Relaxed crystal structures

Gd3(BO3)2(OH)3 (Cc), relaxed in r2SCAN:
{"group": "Cc", "cell": {"a": 12.931, "b": 6.277, "c": 8.374, "beta": 96.74}, "sites": [["Gd", "4a", 0, 0.1025, 0.25], ["Gd", "4a", 0.1841, 0.3898, 0.684], ["Gd", "4a", 0.8194, 0.3888, 0.8228], ["B", "4a", 0.1822, 0.0915, 0.0249], ["B", "4a", 0.8206, 0.0933, 0.4788], ["O", "4a", 0.1519, 0.2305, 0.137], ["O", "4a", 0.8487, 0.2307, 0.3635], ["O", "4a", 0.1485, 0.1026, 0.863], ["O", "4a", 0.8539, 0.1105, 0.6405], ["O", "4a", 0.2439, 0.4445, 0.4296], ["O", "4a", 0.7593, 0.445, 0.0766], ["O", "4a", 0.0074, 0.4865, 0.2664], ["O", "4a", 0.051, 0.2105, 0.5344], ["O", "4a", 0.9494, 0.1893, 0.9681], ["H", "4a", 0.03, 0.4655, 0.3798], ["H", "4a", 0.9864, 0.2653, 0.5656], ["H", "4a", 0.016, 0.2458, 0.9471]]}
